Relaxed surfaces of GeSiS4 (I-4)

Miller indices refer to the conventional cell with roughly a = 5.7 Å, c = 8.9 Å. A slab's termination, or an adsorbate's site, needn't be the most stable one. Unless it was free, the lattice is the bulk crystal's, which may come from another functional.

A (100) slab (10 Ge, 40 S and 10 Si atoms), relaxed in r2SCAN:
60
Lattice="8.8534 0 0 0 11.2317 0 0 0 28.0423" pbc="T T F"
S 3.655 8.827 6.725
S 1.373 6.39 7.201
Ge 2.423 10.702 7.152
S 0.841 2.502 7.309
S 8.007 3.707 7.281
Si 2.361 8.015 8.187
Ge 0.021 5.302 8.597
S 1.113 9.632 8.693
Si 0.938 2.251 9.462
S 7.945 1.045 9.595
S 7.473 6.704 9.621
S 3.344 7.106 9.841
S 2.845 1.328 9.931
S 5.347 4.156 9.911
S 5.627 9.984 9.9
S 1.076 4.213 10.233
Si 6.445 5.566 11.129
Si 6.766 0.111 11.156
Ge 4.21 2.697 11.178
Ge 4.425 8.536 11.163
S 5.532 1.35 12.382
S 5.538 7.028 12.391
S 7.714 10.001 12.516
S 7.465 4.386 12.597
S 3.246 4.016 12.696
S 1.075 7.088 12.741
S 3.216 9.707 12.658
S 0.999 1.438 12.837
Ge 8.727 5.649 13.949
Si 2.106 2.808 14.021
Si 2.17 8.424 14.021
Ge 8.727 11.198 14.093
S 0.999 4.178 15.205
S 3.246 1.6 15.346
S 1.075 9.76 15.302
S 7.465 1.23 15.445
S 3.216 7.141 15.385
S 7.714 6.847 15.527
S 5.532 4.266 15.66
S 5.538 9.819 15.651
Si 6.445 0.05 16.913
Ge 4.21 2.919 16.865
Si 6.766 5.505 16.886
Ge 4.425 8.311 16.879
S 1.076 1.403 17.809
S 5.347 1.46 18.132
S 2.845 4.288 18.111
S 5.627 6.863 18.142
S 3.344 9.742 18.201
S 7.945 4.571 18.447
S 7.473 10.143 18.422
Si 0.938 3.365 18.58
S 1.113 7.215 19.35
Ge 0.021 0.314 19.445
Si 2.361 8.832 19.856
S 0.841 3.114 20.734
S 8.007 1.909 20.761
S 1.373 10.458 20.841
Ge 2.423 6.145 20.89
S 3.655 8.021 21.317
